Relaxed structures from a DFT study of an N vacancy near the interface of SiO2 on the polar faces of Al0.25Ga0.75N

They can include metastable forms and reference structures, such as a clean host or a free molecule. Learned potentials proposed many of the starting structures, and made any amorphous part.

A reaction's end (Al20Ga59H7N74O73Si33, charge +2), relaxed in r2SCAN:
266
Lattice="11.4786 0 0 -0.4415 11.4701 0 0.8757 -0.6175 24.9292" pbc="T T T"
N 2.261 8.821 0.435
N 8.452 7.161 0.491
N 4.579 11.04 0.567
N 9.36 4.141 0.663
N 6.203 4.88 0.729
N 3.256 5.702 0.692
N 0.118 6.43 0.672
N 5.383 7.914 0.661
N 0.992 3.379 0.824
N 10.71 9.54 0.824
N 7.736 10.302 0.828
N 1.832 0.398 0.857
N 10.332 1.122 0.913
N 7.18 1.887 0.851
N 4.088 2.683 0.944
Ga 7.989 5.388 1.227
Ga 1.878 7.011 1.226
Ga 10.25 7.691 1.2
Ga 4.054 9.277 1.181
Al 1.006 10.048 1.246
Ga 6.748 0.066 1.312
Ga 3.699 0.83 1.267
Ga 11.112 4.684 1.298
Al 4.978 6.158 1.345
Ga 7.173 8.496 1.278
Al 0.55 1.644 1.429
Ga 8.968 2.377 1.368
Ga 2.741 3.965 1.392
Al 9.443 10.839 1.393
Ga 5.868 3.156 1.47
N 7.986 5.43 3.222
N 1.926 6.991 3.229
N 10.228 7.7 3.188
N 7.109 8.465 3.234
N 4.059 9.207 3.203
N 1.053 9.964 3.176
N 6.725 0.073 3.281
N 3.678 0.837 3.268
N 0.581 1.631 3.301
N 8.924 2.392 3.322
N 2.761 3.982 3.337
N 11.124 4.673 3.255
N 4.958 6.201 3.256
N 9.397 10.777 3.277
N 5.86 3.192 3.393
Ga 1.897 0.307 3.827
Ga 0.119 6.462 3.83
Ga 8.465 7.203 3.847
Al 5.376 7.967 3.826
Al 2.332 8.736 3.836
Ga 10.731 9.48 3.811
Ga 10.272 1.109 3.873
Ga 7.162 1.862 3.921
Ga 4.072 2.642 3.898
Ga 0.985 3.425 3.905
Ga 9.346 4.195 3.88
Al 6.271 4.961 3.885
Al 3.214 5.731 3.872
Ga 7.614 10.253 3.859
Ga 4.524 11 3.866
N 1.878 0.313 5.8
N 10.258 1.097 5.82
N 0.949 3.43 5.85
N 9.392 4.2 5.84
N 6.271 4.957 5.795
N 3.181 5.733 5.792
N 0.135 6.429 5.822
N 8.463 7.224 5.811
N 5.359 8.003 5.754
N 2.349 8.708 5.781
N 10.714 9.488 5.772
N 7.567 10.286 5.832
N 7.139 1.829 5.874
N 4.063 2.636 5.864
N 4.543 10.987 5.877
Al 6.728 0.075 6.401
Ga 3.638 0.833 6.384
Ga 0.549 1.613 6.4
Ga 8.932 2.389 6.401
Ga 5.848 3.175 6.442
Ga 2.728 3.941 6.424
Al 11.131 4.677 6.409
Al 1.871 6.953 6.383
Ga 10.244 7.712 6.394
Ga 7.123 8.483 6.442
Al 4.078 9.219 6.384
Ga 0.994 9.991 6.387
Ga 9.373 10.765 6.373
Ga 8.031 5.444 6.469
Ga 4.955 6.225 6.463
N 6.721 0.102 8.331
N 8.924 2.377 8.335
N 11.132 4.639 8.305
N 1.876 6.926 8.307
N 10.202 7.729 8.35
N 4.106 9.203 8.343
N 9.364 10.755 8.321
N 3.603 0.868 8.412
N 0.576 1.565 8.354
N 5.814 3.216 8.426
N 2.763 3.89 8.387
N 7.983 5.423 8.435
N 7.067 8.46 8.427
N 0.991 10.034 8.376
N 4.998 6.229 8.486
Ga 4.521 11.018 8.773
Al 1.844 0.325 8.907
Ga 10.242 1.082 8.909
Al 4.077 2.668 8.913
Ga 11.527 6.436 8.893
Ga 2.31 8.714 8.883
Ga 7.604 10.251 8.934
Ga 7.168 1.91 8.955
Ga 0.972 3.367 8.99
Ga 9.366 4.155 8.982
Ga 3.218 5.659 9.013
Ga 10.665 9.494 8.967
Al 6.278 4.951 9.092
Ga 8.45 7.212 9.06
Al 5.366 7.985 9.112
N 1.912 0.304 10.843
N 10.248 1.094 10.818
N 4.082 2.583 10.787
N 11.534 6.451 10.815
N 7.23 1.918 10.935
N 9.387 4.093 10.906
N 2.251 8.624 10.862
N 7.597 10.277 10.861
Ga 3.824 0.682 11.012
N 0.951 3.265 10.954
N 3.14 5.656 11.042
N 8.452 7.224 11.009
N 10.671 9.528 10.969
N 6.282 4.929 11.077
N 5.271 8.06 11.106
Al 1.765 6.861 11.194
Ga 0.988 9.999 11.302
Ga 6.831 0.151 11.479
Al 0.511 1.489 11.485
Al 9.018 2.366 11.521
Ga 5.818 3.095 11.479
Ga 11.15 4.642 11.508
Ga 9.357 10.827 11.505
Ga 2.698 3.789 11.613
Ga 7.152 8.516 11.65
Ga 8.147 5.401 11.682
Ga 10.24 7.702 11.707
Ga 4.928 6.16 11.805
Al 3.803 8.996 11.821
O 11.685 0.873 13.085
H 2.88 3.562 13.136
O 6.798 -0.099 13.235
O 9.313 2.142 13.212
O 5.169 2.336 13.229
H 4.218 2.587 13.159
O 11.466 5.166 13.218
H 10.481 7.867 13.21
O 2.925 9.41 13.26
O 8.793 5.33 13.371
O 7.452 8.921 13.401
O 4.982 6.202 13.624
O 9.007 11.058 13.628
Si 10.299 1.076 13.909
Si 7.437 10.411 13.986
Si 10.183 5.272 14.198
Si 5.42 2.446 14.921
O 6.577 3.565 14.933
Si 3.147 9.291 14.902
Si 4.298 6.356 15.091
O 4.35 10.332 15.09
O 10.281 3.998 15.186
O 3.112 5.233 15.208
O 10.24 6.567 15.204
O 3.554 7.777 15.172
O 3.897 2.759 15.316
O 10.703 1.456 15.421
O 6.973 10.496 15.526
O 1.285 3.212 15.632
O 5.904 1.147 15.687
Si 2.774 3.799 15.883
O 1.881 9.599 15.854
Si 11.19 2.935 15.97
O 7.98 5.577 16.028
Si 5.492 11.023 15.983
Si 7.368 4.084 16.261
O 5.308 6.357 16.378
Si 9.142 6.702 16.377
O 8.746 8.28 16.569
O 10.942 9.763 16.734
O 8.371 2.951 16.809
Si 0.994 9.467 17.224
O 3.024 3.899 17.442
O 6.198 4.172 17.388
Si 9.507 9.437 17.44
O 5.124 10.67 17.489
O 10.84 3.027 17.555
O 8.569 10.737 17.733
Si 5.787 5.688 17.804
O 9.682 6.25 17.834
O 1.093 8.005 17.966
Si 9.314 2.941 18.146
O 1.503 10.603 18.282
O 7.11 6.264 18.587
Si 3.222 4.694 18.819
O 4.534 5.653 18.805
O 9.93 8.939 18.926
Si 5.496 -0.339 19.043
O 9.142 1.583 18.976
O 1.944 5.649 19.016
Si 8.637 5.79 18.995
Si 8.563 0.085 19.092
O 8.84 4.178 19.092
O 4.531 0.963 19.172
Si 1.463 7.158 19.326
O 6.991 0.151 19.356
Si 1.744 -0.298 19.802
O 3.446 3.501 19.862
O 4.569 9.81 19.865
O 2.115 1.266 19.969
O 2.689 7.939 20.023
Si 3.602 1.92 20.123
O 11.261 10.896 20.24
Si 10.036 9.855 20.27
O 9.047 6.496 20.376
O 11.698 6.926 20.358
O 8.726 10.778 20.38
Si 3.354 9.21 20.762
O 2.252 10.393 20.854
Si 10.313 7.147 21.147
O 10.165 8.737 21.406
O 4.311 1.931 21.567
O 5.773 -0.236 22.075
O 3.668 8.728 22.29
Si 5.226 1.161 22.622
O 10.188 6.469 22.651
O 6.159 8.618 23.126
O 5.335 4.181 23.204
O 1.567 7.288 23.199
O 11.481 4.218 23.269
O 2.728 4.684 23.315
O 6.42 1.929 23.414
O 10.14 1.891 23.371
O 8.764 4.11 23.357
O 7.393 6.236 23.378
O 1.519 0.871 23.481
O 4.659 6.599 23.51
Si 2.678 8.376 23.542
Ga 5.986 10.35 23.494
O 8.168 -0.574 23.562
Ga 1.16 5.554 23.635
O 8.717 8.311 23.551
O 10.307 10.338 23.634
O 4.107 0.608 23.747
Ga 7.001 3.72 23.703
Si 8.95 6.727 23.677
O 1.934 9.838 23.683
Si 10.181 3.44 23.769
Si 4.179 5.064 23.81
Si 6.134 7.217 23.803
Ga 11.249 0.585 23.851
Si 2.676 -0.077 24.018
Si 8.828 9.84 23.982
H 1.896 2.749 24.726
H 11.533 9.017 24.731
H 8.01 1.245 24.753
H 5.071 2.117 24.861

A reaction's end (Al20Ga59H7N74O73Si33, charge +2), relaxed in r2SCAN:
266
Lattice="11.4786 0 0 -0.4415 11.4701 0 0.8757 -0.6175 24.9292" pbc="T T T"
N 2.272 8.817 0.435
N 8.463 7.16 0.491
N 4.589 11.04 0.566
N 9.372 4.139 0.665
N 6.214 4.878 0.729
N 3.267 5.7 0.694
N 0.129 6.427 0.675
N 5.394 7.912 0.662
N 1.003 3.376 0.825
N 10.722 9.537 0.825
N 7.747 10.301 0.829
N 1.845 0.396 0.857
N 10.343 1.118 0.915
N 7.191 1.884 0.852
N 4.098 2.68 0.945
Ga 8.001 5.386 1.226
Ga 1.889 7.008 1.229
Ga 10.262 7.688 1.202
Ga 4.064 9.275 1.18
Al 1.018 10.045 1.245
Ga 6.757 0.064 1.314
Ga 3.71 0.828 1.27
Ga 11.123 4.681 1.301
Al 4.988 6.155 1.345
Ga 7.185 8.493 1.279
Al 0.562 1.641 1.431
Ga 8.98 2.374 1.37
Ga 2.751 3.962 1.393
Al 9.454 10.836 1.394
Ga 5.878 3.154 1.468
N 7.998 5.426 3.222
N 1.938 6.987 3.232
N 10.24 7.695 3.191
N 7.121 8.46 3.235
N 4.071 9.203 3.206
N 1.065 9.96 3.177
N 6.736 0.069 3.284
N 3.69 0.833 3.271
N 0.594 1.627 3.303
N 8.937 2.388 3.324
N 2.771 3.979 3.337
N 11.136 4.668 3.258
N 4.969 6.197 3.256
N 9.41 10.773 3.279
N 5.871 3.188 3.391
Ga 1.909 0.303 3.83
Ga 0.131 6.457 3.833
Ga 8.477 7.197 3.849
Al 5.388 7.961 3.827
Al 2.342 8.731 3.837
Ga 10.744 9.476 3.814
Ga 10.286 1.105 3.876
Ga 7.173 1.86 3.921
Ga 4.083 2.64 3.898
Ga 0.998 3.42 3.91
Ga 9.358 4.193 3.883
Al 6.283 4.957 3.886
Al 3.226 5.726 3.876
Ga 7.627 10.247 3.858
Ga 4.535 10.996 3.869
N 1.891 0.308 5.804
N 10.275 1.091 5.824
N 9.404 4.198 5.842
N 6.283 4.951 5.795
N 3.193 5.727 5.796
N 0.147 6.422 5.826
N 8.475 7.215 5.814
N 5.37 7.994 5.755
N 2.359 8.702 5.783
N 10.73 9.482 5.778
N 7.582 10.277 5.832
N 7.152 1.827 5.873
N 4.074 2.633 5.861
N 0.962 3.424 5.855
N 4.555 10.982 5.888
Al 6.747 0.072 6.393
Ga 3.647 0.837 6.388
Ga 0.566 1.607 6.41
Ga 8.947 2.387 6.398
Ga 5.855 3.171 6.446
Ga 2.741 3.935 6.434
Al 11.143 4.67 6.415
Al 1.882 6.946 6.387
Ga 10.255 7.704 6.396
Ga 7.135 8.473 6.439
Al 4.088 9.208 6.382
Ga 1.01 9.987 6.394
Ga 9.389 10.759 6.373
Ga 8.039 5.436 6.479
Ga 4.968 6.214 6.471
N 6.744 0.096 8.325
N 8.944 2.373 8.328
N 11.145 4.629 8.311
N 1.885 6.92 8.31
N 4.118 9.194 8.346
N 9.379 10.748 8.323
N 3.624 0.868 8.421
N 0.6 1.554 8.367
N 5.82 3.211 8.422
N 2.778 3.881 8.395
N 7.988 5.41 8.45
N 10.21 7.72 8.352
N 7.077 8.447 8.424
N 1.01 10.032 8.389
N 5.012 6.215 8.491
Ga 4.534 11.017 8.71
Al 1.876 0.322 8.93
Ga 10.26 1.081 8.903
Ga 7.183 1.923 8.946
Al 4.094 2.669 8.947
Ga 0.057 6.426 8.894
Ga 2.322 8.703 8.891
Ga 7.62 10.233 8.916
Ga 0.99 3.362 9.008
Ga 9.379 4.147 8.993
Ga 3.229 5.65 9.023
Ga 10.682 9.484 8.963
Al 6.282 4.928 9.121
Ga 8.457 7.2 9.065
Al 5.376 7.97 9.112
N 10.264 1.087 10.814
N 4.09 2.608 10.822
N 11.53 6.44 10.817
N 1.952 0.295 10.875
N 7.235 1.889 10.898
N 9.388 4.074 10.918
N 2.254 8.609 10.871
N 7.582 10.262 10.857
N 0.965 3.258 10.968
N 3.148 5.662 11.033
N 8.452 7.217 11.02
N 10.676 9.523 10.966
Ga 3.844 0.747 11.127
N 6.283 4.892 11.113
N 5.283 8.034 11.101
Al 1.762 6.843 11.192
Ga 6.696 0.104 11.277
Ga 0.997 9.99 11.304
Al 0.526 1.487 11.496
Al 9.003 2.337 11.512
Ga 11.153 4.624 11.518
Ga 9.35 10.825 11.455
Ga 5.824 3.042 11.606
Ga 7.146 8.502 11.644
Ga 2.715 3.792 11.676
Ga 8.141 5.381 11.69
Ga 10.244 7.689 11.708
Ga 4.93 6.124 11.819
Al 3.801 8.883 11.859
O 11.677 0.859 13.088
O 6.858 -0.027 13.151
O 5.518 2.098 13.216
O 9.287 2.109 13.209
H 2.837 3.724 13.19
O 11.447 5.188 13.219
H 10.462 7.883 13.212
O 2.938 9.331 13.286
H 6.429 0.848 13.437
O 8.775 5.351 13.38
O 7.343 8.992 13.4
O 4.923 6.317 13.633
O 9.004 11.054 13.691
Si 10.303 1.08 13.922
Si 7.468 10.441 14.032
Si 10.167 5.287 14.202
Si 5.377 2.502 14.797
Si 3.157 9.33 14.93
O 6.475 3.683 14.957
O 4.297 10.464 15.034
O 3.848 2.842 15.137
Si 4.301 6.412 15.137
O 10.261 4.003 15.174
O 3.076 5.333 15.248
O 10.229 6.576 15.214
O 3.655 7.875 15.321
O 10.72 1.477 15.422
O 6.903 10.612 15.515
O 5.844 1.246 15.701
O 1.272 3.279 15.651
Si 2.78 3.848 15.839
O 1.868 9.632 15.852
Si 5.853 -0.341 15.99
Si 11.185 2.965 15.972
O 7.97 5.587 16.051
Si 7.321 4.103 16.274
O 5.331 6.334 16.402
Si 9.127 6.709 16.385
O 8.728 8.294 16.551
O 10.929 9.77 16.724
O 8.341 2.954 16.773
Si 0.981 9.482 17.221
O 3.114 3.877 17.395
Si 9.496 9.44 17.43
O 6.221 4.178 17.468
O 5.04 10.696 17.47
O 10.809 3.042 17.551
O 8.555 10.739 17.71
Si 5.787 5.692 17.847
O 9.672 6.28 17.846
O 1.083 8.02 17.956
Si 9.275 2.946 18.118
O 1.481 10.618 18.282
O 7.101 6.298 18.622
Si 3.217 4.681 18.781
O 4.52 5.655 18.832
O 9.1 1.587 18.95
O 1.926 5.637 18.931
O 9.914 8.941 18.915
Si 5.459 -0.338 19.038
Si 8.627 5.799 19.001
Si 8.54 0.083 19.07
O 8.812 4.184 19.067
O 4.507 0.968 19.184
O 6.965 0.129 19.319
Si 1.46 7.141 19.294
Si 1.723 -0.307 19.811
O 3.391 3.497 19.847
O 4.543 9.806 19.853
O 2.101 1.25 20.01
O 2.696 7.901 20.002
Si 3.581 1.925 20.135
O 11.235 10.902 20.238
O 11.706 6.915 20.344
Si 10.015 9.855 20.261
O 9.056 6.478 20.39
O 8.701 10.776 20.359
Si 3.336 9.182 20.746
O 2.217 10.347 20.846
Si 10.324 7.141 21.143
O 10.161 8.732 21.392
O 4.316 1.953 21.567
O 5.777 -0.228 22.067
O 3.666 8.709 22.274
Si 5.231 1.171 22.616
O 10.206 6.475 22.654
O 6.16 8.622 23.129
O 5.346 4.184 23.204
O 1.57 7.287 23.205
O 11.492 4.214 23.27
O 2.739 4.684 23.317
O 6.429 1.93 23.411
O 10.148 1.888 23.374
O 8.776 4.112 23.359
O 7.403 6.238 23.377
O 1.527 0.866 23.482
O 4.668 6.6 23.513
Si 2.688 8.37 23.538
Ga 5.993 10.357 23.487
O 8.177 -0.575 23.561
Ga 1.168 5.551 23.638
O 8.723 8.31 23.551
O 10.316 10.335 23.633
O 4.115 0.613 23.742
Ga 7.013 3.72 23.703
Si 8.962 6.726 23.676
O 1.954 9.836 23.683
Si 10.192 3.438 23.771
Si 4.189 5.064 23.811
Si 6.145 7.218 23.803
Ga 11.258 0.582 23.852
Si 2.688 -0.078 24.019
Si 8.836 9.838 23.983
H 1.906 2.746 24.727
H 11.544 9.012 24.732
H 8.023 1.242 24.755
H 5.079 2.113 24.861

A reaction's end (Al20Ga59H7N74O73Si33, charge +2), relaxed in r2SCAN:
266
Lattice="11.4786 0 0 -0.4415 11.4701 0 0.8757 -0.6175 24.9292" pbc="T T T"
N 2.254 8.831 0.437
N 8.45 7.174 0.482
N 4.574 11.051 0.571
N 9.358 4.152 0.667
N 6.199 4.891 0.735
N 3.252 5.713 0.701
N 0.116 6.44 0.68
N 5.379 7.925 0.667
N 0.99 3.387 0.831
N 10.709 9.552 0.825
N 7.733 10.311 0.82
N 1.823 0.4 0.863
N 10.327 1.13 0.916
N 7.177 1.896 0.852
N 4.086 2.696 0.959
Ga 7.988 5.401 1.227
Ga 1.876 7.023 1.236
Ga 10.248 7.703 1.203
Ga 4.049 9.288 1.188
Ga 6.744 0.075 1.314
Ga 3.692 0.842 1.273
Ga 11.109 4.693 1.305
Ga 7.171 8.505 1.28
Al 1.003 10.054 1.261
Al 0.545 1.652 1.436
Ga 8.965 2.388 1.372
Ga 2.737 3.976 1.403
Al 4.974 6.169 1.353
Al 9.438 10.847 1.395
Ga 5.867 3.166 1.477
N 7.986 5.444 3.222
N 1.926 7.008 3.237
N 10.229 7.714 3.193
N 7.108 8.478 3.236
N 4.058 9.22 3.21
N 1.052 9.975 3.188
N 6.723 0.084 3.281
N 3.675 0.849 3.274
N 0.58 1.643 3.307
N 8.923 2.405 3.324
N 2.759 3.998 3.345
N 11.124 4.688 3.26
N 4.957 6.215 3.263
N 9.396 10.789 3.28
N 5.861 3.204 3.397
Ga 1.896 0.32 3.838
Ga 0.121 6.476 3.837
Al 5.375 7.981 3.836
Al 2.332 8.751 3.849
Ga 10.73 9.495 3.823
Ga 10.271 1.122 3.878
Ga 7.162 1.873 3.925
Ga 4.071 2.656 3.903
Ga 0.984 3.438 3.911
Ga 9.346 4.209 3.885
Al 6.271 4.974 3.888
Al 3.214 5.747 3.882
Ga 8.466 7.216 3.85
Ga 7.612 10.266 3.864
Ga 4.523 11.013 3.874
N 1.878 0.327 5.811
N 10.26 1.114 5.824
N 9.396 4.217 5.843
N 6.272 4.971 5.794
N 3.182 5.755 5.802
N 0.145 6.448 5.83
N 8.467 7.239 5.812
N 5.361 8.02 5.767
N 2.352 8.73 5.799
N 10.72 9.506 5.789
N 7.567 10.302 5.834
N 7.14 1.84 5.874
N 4.063 2.653 5.864
N 0.949 3.447 5.852
N 4.544 11 5.884
Al 6.727 0.089 6.411
Ga 3.64 0.852 6.394
Ga 0.551 1.632 6.406
Ga 8.93 2.406 6.404
Ga 5.849 3.187 6.445
Ga 2.729 3.96 6.427
Al 11.135 4.696 6.416
Al 1.877 6.976 6.401
Ga 10.248 7.724 6.397
Ga 7.13 8.5 6.445
Al 4.082 9.238 6.402
Ga 1 10.01 6.409
Ga 9.371 10.785 6.378
Ga 8.03 5.458 6.472
Ga 4.96 6.236 6.472
N 6.716 0.113 8.34
N 8.922 2.395 8.335
N 11.142 4.667 8.309
N 1.889 6.966 8.334
N 10.212 7.74 8.35
N 9.359 10.78 8.323
N 3.607 0.891 8.407
N 0.581 1.59 8.357
N 5.818 3.223 8.416
N 2.765 3.918 8.382
N 7.983 5.435 8.434
N 7.084 8.479 8.428
N 4.111 9.222 8.381
N 1.002 10.059 8.425
N 5.009 6.237 8.489
Ga 4.515 11.052 8.802
Al 1.86 0.371 8.924
Ga 10.247 1.11 8.905
Al 4.079 2.694 8.915
Ga 0.064 6.459 8.91
Ga 2.321 8.737 8.924
Ga 7.599 10.273 8.949
Ga 7.165 1.923 8.97
Ga 0.982 3.393 9.001
Ga 9.373 4.174 8.976
Ga 3.226 5.678 9.03
Ga 10.65 9.509 8.955
Al 6.282 4.942 9.104
Ga 8.459 7.218 9.056
Al 5.394 7.987 9.106
N 10.25 1.125 10.812
N 4.064 2.638 10.77
N 11.571 6.492 10.829
N 1.908 0.361 10.867
N 7.229 1.922 10.935
N 9.4 4.117 10.896
N 10.652 9.545 10.949
N 7.597 10.299 10.879
N 0.956 3.298 10.958
N 3.157 5.696 11.037
N 8.478 7.224 11.001
N 2.28 8.694 11.027
Ga 3.811 0.788 11.128
N 6.287 4.909 11.071
N 5.32 8.071 11.098
Ga 0.945 10.059 11.229
Al 1.798 6.896 11.252
Ga 6.849 0.19 11.544
Al 0.499 1.537 11.499
Al 9.008 2.395 11.5
Ga 11.162 4.671 11.503
Ga 9.354 10.859 11.477
Ga 5.781 3.075 11.6
Ga 2.715 3.81 11.661
Ga 8.133 5.4 11.667
Ga 10.254 7.715 11.709
Ga 7.198 8.518 11.652
Al 3.945 9.175 11.684
Ga 4.944 6.151 11.782
O 11.64 0.896 13.091
O 5.315 2.061 13.089
O 9.259 2.162 13.198
H 2.819 3.702 13.175
O 11.436 5.194 13.219
H 10.512 7.907 13.207
O 6.165 11.01 13.203
O 3.48 9.873 13.347
O 8.757 5.314 13.359
O 7.571 8.813 13.427
H 4.206 10.515 13.54
O 5.055 6.036 13.599
O 8.935 11.087 13.558
Si 10.243 1.098 13.896
Si 7.45 10.312 13.971
Si 10.143 5.272 14.185
Si 5.347 2.307 14.692
O 3.364 7.635 14.688
O 6.506 3.441 14.889
Si 4.25 6.269 14.978
Si 3.264 9.175 15.028
O 3.852 2.683 15.189
O 10.25 3.997 15.17
O 3.084 5.167 15.201
O 10.175 6.572 15.185
O 10.625 1.452 15.419
O 5.713 0.966 15.522
O 4.598 9.86 15.503
O 7.107 10.548 15.523
O 1.245 3.16 15.634
Si 2.768 3.699 15.831
O 1.935 9.517 15.843
Si 11.143 2.929 15.963
O 7.891 5.571 15.967
Si 5.631 10.978 16.08
Si 7.263 4.062 16.182
O 5.172 6.501 16.318
Si 9.062 6.69 16.342
O 8.721 8.287 16.576
O 10.949 9.746 16.732
O 8.269 2.966 16.811
Si 0.996 9.431 17.224
O 6.071 4.245 17.27
O 3.027 3.815 17.398
O 10.761 3.047 17.539
Si 9.502 9.426 17.456
O 5.42 10.805 17.627
Si 5.713 5.759 17.712
O 9.607 6.219 17.79
O 8.567 10.72 17.808
O 1.098 7.97 17.947
Si 9.235 2.961 18.131
O 1.563 10.577 18.232
O 7.043 6.298 18.521
Si 3.213 4.658 18.749
O 4.47 5.689 18.723
O 9.961 8.919 18.927
O 9.112 1.601 18.97
O 1.922 5.599 18.965
Si 8.56 5.801 18.962
O 8.744 4.188 19.086
Si 5.606 -0.333 19.188
Si 8.608 0.088 19.18
O 4.611 0.946 19.257
Si 1.457 7.106 19.309
O 7.073 0.131 19.629
Si 1.818 -0.31 19.756
O 3.497 3.502 19.825
O 2.162 1.26 19.91
O 4.618 9.752 19.865
O 2.672 7.911 20.006
Si 3.637 1.928 20.13
O 11.348 10.856 20.197
O 9.004 6.524 20.329
O 11.679 6.858 20.322
Si 10.115 9.833 20.272
O 8.851 10.803 20.436
Si 3.377 9.168 20.746
O 2.323 10.393 20.813
Si 10.296 7.115 21.113
O 10.233 8.707 21.399
O 4.277 1.963 21.605
O 5.716 -0.232 22.094
O 3.661 8.687 22.276
Si 5.203 1.18 22.644
O 10.149 6.441 22.615
O 6.149 8.63 23.134
O 5.328 4.183 23.216
O 1.545 7.3 23.21
O 11.474 4.23 23.274
O 2.725 4.694 23.32
O 6.417 1.931 23.418
O 10.137 1.902 23.372
O 8.756 4.114 23.363
O 7.383 6.248 23.381
O 1.512 0.877 23.483
O 4.656 6.603 23.519
O 8.725 8.321 23.528
Si 2.671 8.379 23.54
Ga 5.975 10.362 23.501
O 8.158 -0.567 23.552
Ga 1.157 5.562 23.646
O 10.3 10.351 23.623
Ga 6.996 3.723 23.713
Si 8.942 6.735 23.665
O 1.953 9.853 23.659
O 4.095 0.641 23.78
Si 10.176 3.45 23.774
Si 4.175 5.07 23.82
Si 6.127 7.227 23.811
Ga 11.242 0.595 23.855
Si 2.669 -0.066 24.027
Si 8.823 9.849 23.971
H 1.896 2.757 24.733
H 11.535 9.027 24.732
H 8.007 1.256 24.755
H 5.063 2.133 24.876
